Relaxed structures from a DFT study of a vacancy of Si next to interstitial H in HfSiO4 (I41/amd)

They can include metastable forms, forms that only their symmetry keeps from distorting, and reference structures, such as a clean host or a free molecule. Many lattices were held, and may come from another functional. Learned potentials proposed many of the starting structures, and made any amorphous part.

A supercell with the defect (1 H, 16 Hf, 64 O and 15 Si atoms, charge -3), relaxed in r2SCAN:
96
Lattice="-6.5812 -6.5812 -5.9708 -6.5812 6.5812 5.9708 -6.5812 6.5812 -5.9708" pbc="T T T"
O -13.153 0.42 -10.765
Si -13.167 1.648 -9.714
O -11.943 1.644 -8.636
O -14.349 1.66 -8.607
Hf -9.874 1.653 -8.214
O -9.869 -2.8 -7.817
O -9.873 -0.401 -7.778
O -16.452 3.72 -7.802
O -9.872 3.717 -7.771
O -13.16 3.723 -7.14
Si -9.872 -1.624 -6.712
Hf -13.184 1.651 -6.722
Si -16.453 4.923 -6.725
Si -9.873 4.941 -6.694
O -11.087 1.652 -6.305
O -8.658 1.651 -6.304
O -11.091 -1.634 -5.644
O -8.656 -1.633 -5.641
O -17.672 4.937 -5.65
O -15.234 4.939 -5.65
O -11.098 4.932 -5.64
O -8.646 4.932 -5.641
Hf -6.587 -1.655 -5.224
Si -9.873 1.657 -5.217
Hf -6.592 4.949 -5.225
Hf -13.152 4.95 -5.225
O -6.571 -3.702 -4.789
O -13.138 0.427 -4.829
O -6.606 0.426 -4.827
O -13.142 2.867 -4.827
O -6.6 2.866 -4.825
O -13.171 7.004 -4.795
O -9.874 0.42 -4.165
O -9.872 2.86 -4.145
O -16.454 7.006 -4.148
O -9.877 6.954 -3.984
Si -13.147 1.646 -3.751
Hf -9.873 -1.66 -3.718
Si -6.596 1.645 -3.749
Hf -16.453 4.906 -3.742
Hf -9.872 5.053 -3.698
Si -13.162 8.229 -3.741
O -7.79 -1.63 -3.316
O -5.37 -1.641 -3.308
O -14.381 4.944 -3.318
O -11.962 4.93 -3.311
O -7.782 4.929 -3.312
O -5.363 4.942 -3.317
O -14.373 1.641 -2.721
O -11.931 1.643 -2.684
O -7.813 1.642 -2.683
O -5.371 1.639 -2.716
O -14.386 8.225 -2.665
O -11.982 8.238 -2.633
Hf -9.874 8.156 -2.379
Si -6.583 -1.641 -2.237
Hf -9.872 1.658 -2.228
Si -13.169 4.942 -2.24
Si -6.577 4.942 -2.24
Hf -3.288 1.659 -1.958
O -3.294 -0.46 -1.826
O -9.872 -0.433 -1.821
O -9.872 3.708 -1.797
O -9.871 6.138 -1.705
O -6.587 -0.44 -1.158
O -13.157 3.742 -1.16
O -6.591 3.742 -1.159
O -13.168 6.156 -1.166
O -6.579 6.157 -1.168
O -13.167 10.303 -1.17
Hf -13.273 1.65 -0.773
Hf -6.47 1.652 -0.771
Si -9.872 4.893 -0.702
Hf -13.144 8.231 -0.75
O -4.576 1.718 -0.402
O -2.003 1.697 -0.408
O -11.09 1.648 -0.325
O -8.652 1.649 -0.324
O -11.104 8.226 -0.311
O -8.64 8.227 -0.31
O -11.096 4.886 0.361
O -8.65 4.885 0.362
Si -9.872 1.644 0.738
Hf -6.578 4.927 0.747
Si -9.872 8.22 0.757
H -3.353 2.397 1.042
O -6.593 2.881 1.185
O -9.873 2.854 1.838
O -9.873 6.966 1.779
O -9.873 9.467 1.791
O -3.308 2.908 1.879
Hf -9.873 4.962 2.258
O -7.795 4.942 2.664
O -5.375 4.955 2.654
Si -6.581 4.94 3.734
O -6.574 6.14 4.813

A supercell with the defect (1 H, 16 Hf, 64 O and 15 Si atoms, charge -3), relaxed in HSE06:
96
Lattice="-6.5812 -6.5812 -5.9708 -6.5812 6.5812 5.9708 -6.5812 6.5812 -5.9708" pbc="T T T"
O -13.156 0.423 -10.768
Si -13.167 1.648 -9.714
O -11.946 1.644 -8.635
O -14.346 1.658 -8.605
Hf -9.874 1.652 -8.215
O -9.87 -2.797 -7.819
O -9.873 -0.404 -7.78
O -16.452 3.726 -7.801
O -9.873 3.72 -7.774
O -13.16 3.726 -7.138
Si -9.873 -1.624 -6.711
Hf -13.185 1.651 -6.723
Si -16.454 4.926 -6.723
Si -9.873 4.94 -6.694
O -11.085 1.652 -6.308
O -8.661 1.651 -6.307
O -11.088 -1.637 -5.641
O -8.658 -1.637 -5.64
O -17.671 4.94 -5.648
O -15.237 4.941 -5.647
O -11.096 4.933 -5.638
O -8.65 4.934 -5.639
Hf -6.587 -1.656 -5.224
Si -9.873 1.655 -5.218
Hf -13.152 4.951 -5.225
Hf -6.594 4.951 -5.225
O -6.575 -3.704 -4.791
O -13.137 0.429 -4.833
O -6.608 0.428 -4.831
O -13.141 2.865 -4.83
O -6.603 2.864 -4.829
O -13.169 7.005 -4.797
O -9.873 0.42 -4.165
O -9.873 2.854 -4.143
O -16.454 7.009 -4.146
O -9.875 6.95 -3.968
Si -13.144 1.646 -3.754
Si -6.6 1.645 -3.752
Hf -9.873 -1.659 -3.714
Hf -16.454 4.904 -3.743
Hf -9.873 5.055 -3.695
Si -13.161 8.228 -3.742
O -7.788 -1.629 -3.318
O -5.373 -1.64 -3.31
O -14.379 4.944 -3.32
O -11.966 4.931 -3.313
O -7.78 4.932 -3.314
O -5.366 4.943 -3.32
O -14.366 1.641 -2.721
O -11.93 1.642 -2.685
O -7.814 1.642 -2.684
O -5.379 1.639 -2.717
O -14.383 8.225 -2.664
O -11.984 8.236 -2.632
Hf -9.874 8.152 -2.377
Si -6.583 -1.641 -2.237
Hf -9.872 1.66 -2.228
Si -13.17 4.943 -2.241
Si -6.576 4.943 -2.241
Hf -3.289 1.66 -1.949
O -3.294 -0.461 -1.826
O -9.872 -0.434 -1.822
O -9.873 3.709 -1.797
O -9.873 6.131 -1.703
O -6.586 -0.443 -1.156
O -13.158 3.745 -1.159
O -6.589 3.745 -1.159
O -13.168 6.153 -1.164
O -6.579 6.154 -1.166
O -13.167 10.306 -1.168
Hf -13.276 1.651 -0.778
Hf -6.468 1.652 -0.776
Hf -13.142 8.232 -0.75
Si -9.873 4.89 -0.699
O -4.579 1.714 -0.415
O -2 1.703 -0.42
O -11.087 1.649 -0.327
O -8.656 1.65 -0.326
O -11.103 8.226 -0.312
O -8.642 8.226 -0.312
O -11.094 4.883 0.364
O -8.652 4.883 0.365
Si -9.872 1.644 0.738
Hf -6.577 4.926 0.747
Si -9.872 8.22 0.756
H -3.337 2.404 1.056
O -6.589 2.878 1.182
O -9.873 2.851 1.84
O -9.873 6.966 1.776
O -9.872 9.467 1.787
O -3.304 2.908 1.892
Hf -9.873 4.965 2.258
O -7.793 4.942 2.661
O -5.377 4.954 2.653
Si -6.582 4.94 3.733
O -6.578 6.138 4.815

A supercell with the defect (1 H, 16 Hf, 64 O and 15 Si atoms, charge -3), relaxed in PBEsol:
96
Lattice="-6.5812 -6.5812 -5.9708 -6.5812 6.5812 5.9708 -6.5812 6.5812 -5.9708" pbc="T T T"
O -13.144 0.416 -10.774
Si -13.165 1.648 -9.717
O -11.942 1.645 -8.626
O -14.354 1.67 -8.607
Hf -9.874 1.653 -8.213
O -9.858 -2.802 -7.829
O -9.869 -0.4 -7.79
O -16.442 3.711 -7.817
O -9.87 3.716 -7.781
O -13.157 3.724 -7.128
Si -9.87 -1.624 -6.713
Hf -13.182 1.653 -6.723
Si -16.448 4.917 -6.729
Si -9.87 4.94 -6.693
O -8.653 1.65 -6.31
O -11.087 1.652 -6.314
O -11.094 -1.631 -5.64
O -8.653 -1.636 -5.631
O -17.67 4.93 -5.644
O -15.228 4.936 -5.642
O -11.097 4.928 -5.628
O -8.64 4.93 -5.632
Hf -6.585 -1.656 -5.224
Si -9.871 1.654 -5.214
Hf -13.149 4.949 -5.224
Hf -6.587 4.947 -5.224
O -6.565 -3.701 -4.804
O -13.137 0.427 -4.839
O -6.595 0.423 -4.827
O -13.137 2.871 -4.835
O -6.587 2.866 -4.825
O -13.164 7.004 -4.806
O -9.874 0.414 -4.154
O -9.868 2.861 -4.133
O -16.451 7.005 -4.141
O -9.878 6.957 -3.993
Si -13.143 1.647 -3.751
Hf -9.875 -1.675 -3.725
Si -6.582 1.643 -3.738
Hf -16.45 4.908 -3.744
Hf -9.87 5.054 -3.699
Si -13.164 8.229 -3.737
O -7.793 -1.637 -3.326
O -5.367 -1.643 -3.318
O -14.379 4.95 -3.33
O -11.957 4.931 -3.319
O -7.782 4.931 -3.323
O -5.357 4.942 -3.324
O -14.375 1.644 -2.714
O -11.926 1.64 -2.673
O -7.805 1.641 -2.667
O -5.356 1.635 -2.687
O -14.39 8.222 -2.653
O -11.983 8.229 -2.618
Hf -9.877 8.157 -2.39
Si -6.582 -1.639 -2.237
Hf -9.865 1.654 -2.229
Si -13.167 4.943 -2.239
Si -6.575 4.942 -2.24
Hf -3.273 1.662 -1.957
O -3.301 -0.454 -1.831
O -9.868 -0.435 -1.831
O -9.868 3.706 -1.809
O -9.87 6.142 -1.718
O -13.157 3.738 -1.152
O -13.17 6.156 -1.152
O -6.58 6.161 -1.16
O -13.166 10.299 -1.159
O -6.578 -0.434 -1.147
O -6.59 3.741 -1.148
Hf -13.268 1.649 -0.773
Hf -6.458 1.655 -0.759
Si -9.87 4.894 -0.704
Hf -13.141 8.23 -0.743
O -1.997 1.68 -0.41
O -4.554 1.76 -0.373
O -11.084 1.647 -0.338
O -8.638 1.652 -0.331
O -11.102 8.226 -0.321
O -8.635 8.227 -0.321
O -11.096 4.887 0.368
O -8.646 4.888 0.37
Si -9.864 1.646 0.736
Hf -6.578 4.931 0.748
Si -9.868 8.22 0.757
H -3.567 2.39 1.014
O -6.592 2.885 1.182
O -9.871 2.858 1.846
O -9.87 6.966 1.791
O -9.868 9.468 1.803
O -3.375 2.899 1.862
Hf -9.873 4.962 2.257
O -5.373 4.959 2.644
O -7.798 4.945 2.657
Si -6.58 4.939 3.735
O -6.57 6.141 4.825

A supercell with the defect (1 H, 16 Hf, 64 O and 15 Si atoms, charge -3), relaxed in RPBE:
96
Lattice="-6.5812 -6.5812 -5.9708 -6.5812 6.5812 5.9708 -6.5812 6.5812 -5.9708" pbc="T T T"
O -13.141 0.412 -10.763
Si -13.163 1.648 -9.716
O -11.938 1.644 -8.634
O -14.357 1.672 -8.618
Hf -9.874 1.653 -8.214
O -9.858 -2.806 -7.817
O -9.869 -0.395 -7.781
O -16.441 3.704 -7.812
O -9.869 3.712 -7.773
O -13.154 3.719 -7.138
Si -9.869 -1.621 -6.714
Hf -13.185 1.653 -6.721
Si -16.447 4.914 -6.732
Si -9.87 4.938 -6.694
O -11.092 1.653 -6.302
O -8.648 1.651 -6.298
O -11.098 -1.627 -5.651
O -17.673 4.927 -5.656
O -15.224 4.934 -5.655
O -8.649 -1.633 -5.641
O -11.1 4.928 -5.639
O -8.636 4.929 -5.644
Hf -6.584 -1.655 -5.224
Si -9.871 1.657 -5.214
Hf -13.15 4.948 -5.223
Hf -6.586 4.947 -5.224
O -6.561 -3.698 -4.794
O -13.141 0.424 -4.825
O -6.59 0.42 -4.815
O -13.143 2.874 -4.821
O -6.583 2.87 -4.812
O -13.167 7 -4.795
O -9.873 0.413 -4.163
O -16.452 6.999 -4.153
O -9.868 2.869 -4.143
O -9.878 6.959 -4.021
Hf -9.874 -1.672 -3.726
Si -13.15 1.647 -3.745
Si -6.576 1.644 -3.734
Hf -16.449 4.905 -3.746
Hf -9.869 5.057 -3.704
Si -13.167 8.228 -3.737
O -7.796 -1.638 -3.316
O -5.363 -1.643 -3.309
O -11.953 4.93 -3.309
O -7.785 4.929 -3.314
O -5.352 4.942 -3.314
O -14.383 4.95 -3.32
O -14.386 1.643 -2.716
O -11.926 1.641 -2.682
O -7.805 1.641 -2.676
O -5.346 1.636 -2.691
O -14.395 8.221 -2.662
O -11.98 8.231 -2.631
Hf -9.876 8.155 -2.405
Si -6.581 -1.64 -2.237
Hf -9.866 1.655 -2.229
Si -13.167 4.942 -2.24
Si -6.574 4.941 -2.24
Hf -3.273 1.66 -1.931
O -3.302 -0.452 -1.822
O -9.867 -0.432 -1.822
O -9.867 3.705 -1.801
O -9.869 6.148 -1.716
O -6.58 -0.431 -1.158
O -13.159 3.734 -1.163
O -6.59 3.736 -1.158
O -13.168 6.16 -1.162
O -6.582 6.165 -1.17
O -13.167 10.295 -1.169
Hf -13.269 1.648 -0.769
Hf -6.46 1.654 -0.757
Si -9.87 4.897 -0.709
Hf -13.139 8.23 -0.742
O -1.997 1.674 -0.377
O -11.089 1.646 -0.329
O -8.634 1.65 -0.323
O -4.557 1.75 -0.345
O -11.104 8.228 -0.315
O -8.632 8.229 -0.314
O -11.1 4.888 0.353
O -8.643 4.89 0.356
Si -9.865 1.644 0.735
Hf -6.579 4.932 0.748
Si -9.868 8.22 0.755
H -3.573 2.403 1.007
O -6.598 2.888 1.192
O -9.871 2.861 1.834
O -3.368 2.903 1.842
O -9.87 6.962 1.778
O -9.869 9.47 1.792
Hf -9.873 4.964 2.254
O -7.802 4.946 2.667
O -5.369 4.959 2.654
Si -6.58 4.939 3.735
O -6.567 6.144 4.815
